Relaxed point defects in Be2N6Mg2Mo2Ca (P-3m1)

Each is one defect in a periodic cell, named by the atoms that it adds and removes. Nearby atoms may have rearranged, and its site needn't be the most stable one. Unless it was free, the lattice is the bulk crystal's, which may come from another functional.

Mo in place of one Mg atom (Be18Ca9Mg17Mo19N54, charge +1, atomic moments summing to 2.7 μB), loosely relaxed in r2SCAN:
117
Lattice="8.8702 0 0 4.4351 7.6818 0 0 0 16.0172" pbc="T T T"
Be 1.509 0.872 0.617
Be 4.438 0.858 0.635
Be 7.366 0.873 0.617
Be 2.961 3.415 0.635
Be 5.914 3.415 0.635
Be 8.873 3.443 0.634
Be 4.438 5.943 0.617
Be 7.416 5.965 0.634
Be 10.33 5.965 0.634
N 2.953 1.704 1.121
N 5.913 1.704 1.121
N 8.869 1.705 1.108
N 4.433 4.268 1.121
N 7.39 4.266 1.123
N 10.347 4.265 1.123
N 5.912 6.828 1.108
N 8.868 6.827 1.123
N 11.825 6.827 1.111
Mg 2.979 0 2.52
Mg 5.89 -0.001 2.52
Mg 1.489 2.579 2.52
Mg 4.435 2.56 2.515
Mg 7.381 2.578 2.52
Mg 2.945 5.102 2.52
Mg 5.924 5.103 2.521
Mg 8.87 5.122 2.529
Mo 13.303 7.681 2.494
N 1.492 0.861 3.867
N 4.439 0.863 3.855
N 7.386 0.86 3.868
N 2.966 3.416 3.854
N 5.915 3.415 3.853
N 8.874 3.412 3.85
N 4.437 5.97 3.869
N 7.391 5.981 3.85
N 10.357 5.98 3.85
Mo 2.968 1.717 5.146
Mo 5.907 1.717 5.147
Mo 4.443 4.258 5.146
Mo 7.396 4.272 5.14
Mo 10.353 4.269 5.139
Mo 8.875 6.833 5.14
Mo 8.874 1.718 5.159
Mo 5.926 6.825 5.163
Mo 11.818 6.826 5.166
N 1.49 0.863 6.4
N 4.44 0.859 6.398
N 7.392 0.864 6.402
N 2.964 3.42 6.398
N 5.918 3.418 6.397
N 8.876 3.422 6.396
N 4.44 5.973 6.402
N 7.402 5.977 6.398
N 10.349 5.976 6.399
Ca 0 0 8.023
Ca 4.434 2.56 8.024
Ca 7.392 2.562 8.026
Ca 10.348 2.562 8.025
Ca 5.914 5.12 8.024
Ca 8.869 5.119 8.024
Ca 11.825 5.12 8.025
Ca 7.391 7.68 8.025
Ca 10.347 7.681 8.025
N 2.952 1.704 9.63
N 5.906 1.702 9.63
N 8.866 1.702 9.63
N 4.43 4.261 9.63
N 7.387 4.264 9.631
N 10.341 4.264 9.63
N 5.907 6.823 9.63
N 8.865 6.821 9.63
N 11.822 6.825 9.63
Mo 4.431 0.848 10.878
Mo 1.479 0.851 10.878
Mo 7.387 0.854 10.877
Mo 2.951 3.414 10.878
Mo 5.913 3.412 10.878
Mo 8.866 3.411 10.878
Mo 4.431 5.969 10.878
Mo 7.389 5.974 10.879
Mo 10.347 5.973 10.879
N 2.955 1.706 12.164
N 5.908 1.704 12.165
N 8.868 1.705 12.165
N 4.432 4.263 12.165
N 7.39 4.266 12.167
N 10.343 4.266 12.167
N 5.91 6.825 12.165
N 8.867 6.824 12.167
N 11.824 6.826 12.165
Mg 0.002 0.002 13.472
Mg 2.961 0.003 13.48
Mg 5.912 0.003 13.481
Mg 1.482 2.564 13.48
Mg 4.436 2.562 13.479
Mg 7.391 2.563 13.48
Mg 2.958 5.12 13.48
Mg 5.915 5.12 13.48
Mg 8.871 5.122 13.487
N 1.484 0.858 14.884
N 4.439 0.859 14.888
N 7.395 0.858 14.884
N 2.962 3.417 14.888
N 5.916 3.417 14.888
N 8.874 3.415 14.897
N 4.439 5.978 14.884
N 7.393 5.98 14.897
N 10.356 5.98 14.898
Be 2.964 1.711 15.349
Be 5.904 1.711 15.349
Be 8.87 1.702 15.338
Be 4.434 4.257 15.349
Be 5.909 6.83 15.338
Be 11.831 6.83 15.339
Be 7.385 4.264 15.357
Be 10.354 4.263 15.358
Be 8.869 6.835 15.357

Mo in place of one Be atom (Be17Ca9Mg18Mo19N54, charge +2, atomic moments summing to 1.7 μB), loosely relaxed in r2SCAN:
117
Lattice="8.8702 0 0 4.4351 7.6818 0 0 0 16.0172" pbc="T T T"
Be 4.513 0.839 0.638
Be 7.322 0.838 0.637
Be 5.918 3.417 0.639
Be 2.986 3.487 0.64
Be 8.84 3.484 0.644
Be 4.39 5.92 0.636
Be 7.437 5.913 0.642
Be 10.351 5.977 0.649
Mo 1.49 0.864 0.794
N 5.914 1.707 1.12
N 8.7 1.794 1.146
N 4.436 4.267 1.12
N 7.392 4.267 1.119
N 10.346 4.252 1.133
N 5.907 6.637 1.138
N 8.859 6.83 1.133
N 11.828 6.827 1.131
N 3.129 1.803 1.154
Mg 4.477 2.583 2.564
Mg 7.354 2.581 2.563
Mg 2.958 5.123 2.553
Mg 5.914 5.079 2.563
Mg 8.871 5.122 2.553
Mg 10.35 7.68 2.554
Mg 10.352 2.706 2.679
Mg 7.518 7.613 2.674
Mg 13.184 7.613 2.667
N 1.485 0.859 3.778
N 4.463 0.865 3.873
N 7.374 0.866 3.872
N 2.985 3.435 3.874
N 5.92 3.417 3.876
N 8.853 3.436 3.874
N 4.437 5.955 3.873
N 7.402 5.954 3.872
N 10.353 5.977 3.868
Mo 2.967 1.715 5.146
Mo 8.871 1.714 5.14
Mo 5.919 6.827 5.14
Mo 5.917 1.705 5.16
Mo 4.443 4.274 5.162
Mo 7.394 4.275 5.166
Mo 10.355 4.273 5.164
Mo 8.88 6.829 5.166
Mo 11.826 6.829 5.162
N 1.485 0.859 6.371
N 4.44 0.859 6.404
N 7.403 0.86 6.402
N 2.966 3.419 6.403
N 5.92 3.415 6.405
N 8.876 3.416 6.401
N 4.445 5.984 6.402
N 7.395 5.984 6.403
N 10.356 5.978 6.407
Ca 0.004 0.002 8.016
Ca 2.953 0.002 8.015
Ca 5.915 -0.001 8.022
Ca 1.479 2.557 8.014
Ca 4.436 2.56 8.022
Ca 7.393 2.56 8.022
Ca 2.958 5.121 8.023
Ca 5.914 5.12 8.02
Ca 8.87 5.12 8.023
N 2.949 1.7 9.626
N 5.91 1.7 9.623
N 8.867 1.701 9.627
N 4.431 4.265 9.623
N 7.386 4.263 9.623
N 10.345 4.259 9.624
N 5.909 6.823 9.627
N 8.864 6.825 9.624
N 11.821 6.822 9.625
Mo 1.475 0.849 10.874
Mo 7.391 0.847 10.87
Mo 4.434 0.852 10.869
Mo 2.957 3.411 10.868
Mo 5.91 3.41 10.863
Mo 8.867 3.413 10.869
Mo 4.431 5.975 10.872
Mo 7.393 5.971 10.871
Mo 10.342 5.968 10.872
N 2.955 1.703 12.165
N 5.912 1.7 12.154
N 8.866 1.704 12.165
N 4.43 4.266 12.154
N 7.391 4.265 12.154
N 10.346 4.266 12.16
N 5.911 6.823 12.164
N 8.872 6.824 12.16
N 11.818 6.821 12.16
Mg 4.459 2.573 13.422
Mg 7.372 2.572 13.424
Mg 10.349 2.585 13.437
Mg 5.914 5.097 13.425
Mg 7.415 7.667 13.437
Mg 13.284 7.667 13.437
Mg 2.956 5.121 13.464
Mg 8.873 5.121 13.463
Mg 10.349 7.68 13.465
N 1.485 0.853 14.818
N 4.453 0.858 14.878
N 7.382 0.857 14.877
N 2.97 3.425 14.879
N 5.918 3.417 14.874
N 8.866 3.424 14.882
N 4.432 5.964 14.877
N 7.401 5.964 14.881
N 10.351 5.975 14.9
Be 5.913 1.727 15.33
Be 3.089 1.781 15.267
Be 8.737 1.782 15.275
Be 4.453 4.255 15.331
Be 7.374 4.256 15.332
Be 10.345 4.267 15.349
Be 5.914 6.677 15.278
Be 8.87 6.82 15.348
Be 11.821 6.821 15.346

Mo in place of one Be atom (Be17Ca9Mg18Mo19N54, charge +3, atomic moments summing to 0.9 μB), loosely relaxed in r2SCAN:
117
Lattice="8.8702 0 0 4.4351 7.6818 0 0 0 16.0172" pbc="T T T"
Be 4.54 0.809 0.63
Be 7.305 0.807 0.629
Be 5.919 3.417 0.64
Be 2.98 3.521 0.637
Be 8.85 3.515 0.645
Be 4.365 5.924 0.637
Be 7.465 5.914 0.645
Be 10.35 5.973 0.653
Mo 1.505 0.897 0.756
N 5.917 1.705 1.119
N 8.732 1.734 1.149
N 3.108 1.771 1.116
N 10.346 4.243 1.136
N 4.439 4.271 1.121
N 7.39 4.268 1.124
N 8.86 6.826 1.134
N 11.821 6.82 1.131
N 5.886 6.714 1.165
Mg 4.484 2.585 2.574
Mg 7.35 2.58 2.578
Mg 5.912 5.078 2.579
Mg 8.873 5.122 2.578
Mg 11.826 5.123 2.574
Mg 10.349 7.676 2.573
Mg 10.341 2.709 2.708
Mg 7.511 7.595 2.701
Mg 13.183 7.602 2.696
N 1.486 0.86 3.775
N 4.459 0.868 3.866
N 7.373 0.867 3.872
N 2.984 3.428 3.868
N 5.919 3.417 3.88
N 8.849 3.431 3.874
N 4.438 5.949 3.876
N 7.397 5.947 3.877
N 10.352 5.976 3.869
Mo 2.963 1.71 5.143
Mo 8.872 1.707 5.145
Mo 5.916 6.831 5.147
Mo 5.913 1.705 5.163
Mo 4.434 4.267 5.165
Mo 7.399 4.27 5.168
Mo 10.355 4.277 5.169
Mo 8.882 6.827 5.169
Mo 11.824 6.825 5.169
N 1.487 0.86 6.375
N 4.435 0.859 6.4
N 7.401 0.859 6.4
N 2.962 3.412 6.402
N 5.92 3.418 6.403
N 8.878 3.411 6.401
N 4.445 5.981 6.401
N 7.392 5.983 6.401
N 10.354 5.978 6.41
Ca 0.004 0.002 8.017
Ca 2.953 0.001 8.018
Ca 5.913 0.001 8.022
Ca 1.479 2.556 8.019
Ca 4.434 2.559 8.022
Ca 7.393 2.559 8.022
Ca 2.958 5.118 8.023
Ca 5.914 5.12 8.023
Ca 8.868 5.118 8.023
N 2.95 1.7 9.633
N 5.909 1.701 9.625
N 8.868 1.701 9.631
N 4.43 4.263 9.626
N 7.388 4.262 9.626
N 10.343 4.261 9.627
N 5.909 6.825 9.631
N 8.863 6.822 9.626
N 11.823 6.823 9.624
Mo 1.475 0.85 10.876
Mo 4.434 0.848 10.869
Mo 7.39 0.849 10.868
Mo 2.953 3.414 10.869
Mo 5.912 3.412 10.861
Mo 8.869 3.412 10.87
Mo 4.431 5.973 10.869
Mo 7.39 5.971 10.87
Mo 10.347 5.972 10.87
N 2.954 1.703 12.172
N 5.912 1.698 12.15
N 8.868 1.703 12.173
N 4.429 4.269 12.152
N 7.394 4.268 12.156
N 10.345 4.272 12.16
N 5.911 6.826 12.172
N 8.873 6.819 12.158
N 11.817 6.82 12.158
Mg 4.471 2.58 13.392
Mg 7.365 2.576 13.4
Mg 10.349 2.6 13.413
Mg 5.914 5.097 13.408
Mg 8.874 5.122 13.45
Mg 11.826 5.122 13.448
Mg 7.426 7.659 13.414
Mg 10.349 7.678 13.447
Mg 13.271 7.659 13.412
N 1.496 0.876 14.85
N 4.461 0.856 14.876
N 7.384 0.854 14.876
N 2.976 3.432 14.885
N 5.92 3.419 14.873
N 8.864 3.423 14.898
N 4.437 5.973 14.884
N 7.395 5.971 14.898
N 10.349 5.971 14.9
Be 3.14 1.809 15.235
Be 5.917 1.735 15.32
Be 8.705 1.798 15.255
Be 4.464 4.259 15.324
Be 7.366 4.256 15.328
Be 10.345 4.272 15.341
Be 5.912 6.659 15.279
Be 8.875 6.814 15.339
Be 11.816 6.815 15.336

Mo in place of one Be atom (Be17Ca9Mg18Mo19N54, charge +1, atomic moments summing to 0.9 μB), loosely relaxed in r2SCAN:
117
Lattice="8.8702 0 0 4.4351 7.6818 0 0 0 16.0172" pbc="T T T"
Be 4.513 0.846 0.63
Be 7.33 0.846 0.632
Be 5.918 3.415 0.638
Be 3.001 3.472 0.637
Be 8.825 3.456 0.647
Be 4.421 5.925 0.638
Be 7.398 5.919 0.647
Be 10.349 5.972 0.643
Mo 1.519 0.933 0.846
N 5.916 1.704 1.117
N 10.345 4.24 1.133
N 4.438 4.266 1.12
N 7.389 4.264 1.122
N 8.859 6.825 1.132
N 11.82 6.819 1.129
N 3.189 1.817 1.152
N 8.651 1.791 1.16
N 5.896 6.608 1.155
Mg 2.961 5.122 2.534
Mg 8.864 5.12 2.534
Mg 10.35 7.678 2.537
Mg 4.481 2.58 2.557
Mg 7.35 2.573 2.554
Mg 5.91 5.082 2.551
Mg 7.493 7.597 2.645
Mg 13.206 7.608 2.628
Mg 10.34 2.708 2.669
N 1.485 0.865 3.785
N 4.458 0.857 3.872
N 7.376 0.856 3.874
N 2.979 3.437 3.874
N 5.918 3.416 3.875
N 8.852 3.437 3.876
N 4.43 5.956 3.877
N 7.403 5.952 3.877
N 10.352 5.975 3.867
Mo 2.966 1.714 5.143
Mo 8.87 1.71 5.142
Mo 5.916 6.83 5.142
Mo 5.915 1.704 5.16
Mo 4.441 4.271 5.161
Mo 7.394 4.271 5.163
Mo 10.351 4.274 5.167
Mo 8.878 6.826 5.165
Mo 11.826 6.828 5.164
N 1.486 0.86 6.372
N 4.439 0.857 6.4
N 7.4 0.859 6.4
N 2.965 3.418 6.402
N 5.92 3.416 6.405
N 8.873 3.415 6.401
N 4.443 5.98 6.401
N 7.393 5.98 6.401
N 10.354 5.979 6.405
Ca 0.003 0.001 8.01
Ca 2.954 0.001 8.01
Ca 1.479 2.557 8.01
Ca 4.436 2.559 8.017
Ca 7.391 2.559 8.019
Ca 2.958 5.12 8.02
Ca 5.913 5.119 8.018
Ca 8.869 5.119 8.019
Ca 10.349 7.681 8.019
N 2.952 1.702 9.62
N 5.908 1.7 9.621
N 8.867 1.701 9.62
N 4.43 4.262 9.621
N 7.388 4.263 9.622
N 10.343 4.26 9.621
N 5.908 6.823 9.619
N 8.864 6.823 9.62
N 11.823 6.824 9.622
Mo 1.477 0.85 10.869
Mo 4.432 0.849 10.87
Mo 7.39 0.851 10.87
Mo 2.954 3.412 10.87
Mo 5.912 3.411 10.866
Mo 8.867 3.411 10.87
Mo 4.432 5.972 10.87
Mo 7.389 5.972 10.87
Mo 10.345 5.97 10.871
N 2.959 1.705 12.156
N 5.912 1.702 12.154
N 8.864 1.704 12.155
N 4.434 4.267 12.155
N 7.389 4.266 12.157
N 10.346 4.267 12.16
N 5.91 6.821 12.153
N 8.87 6.823 12.16
N 11.821 6.823 12.159
Mg 4.459 2.573 13.439
Mg 7.381 2.568 13.448
Mg 10.348 2.575 13.447
Mg 2.958 5.123 13.478
Mg 5.916 5.12 13.461
Mg 8.872 5.122 13.479
Mg 4.429 7.672 13.457
Mg 7.401 7.668 13.453
Mg 10.351 7.679 13.478
N 1.487 0.858 14.763
N 4.457 0.857 14.868
N 7.385 0.854 14.87
N 2.973 3.428 14.874
N 5.92 3.419 14.875
N 8.866 3.422 14.883
N 4.433 5.972 14.876
N 7.399 5.971 14.884
N 10.349 5.97 14.899
Be 5.917 1.723 15.333
Be 3.056 1.765 15.257
Be 8.792 1.754 15.289
Be 4.452 4.265 15.337
Be 7.379 4.263 15.342
Be 5.914 6.765 15.33
Be 10.342 4.257 15.356
Be 8.861 6.816 15.355
Be 11.828 6.818 15.352
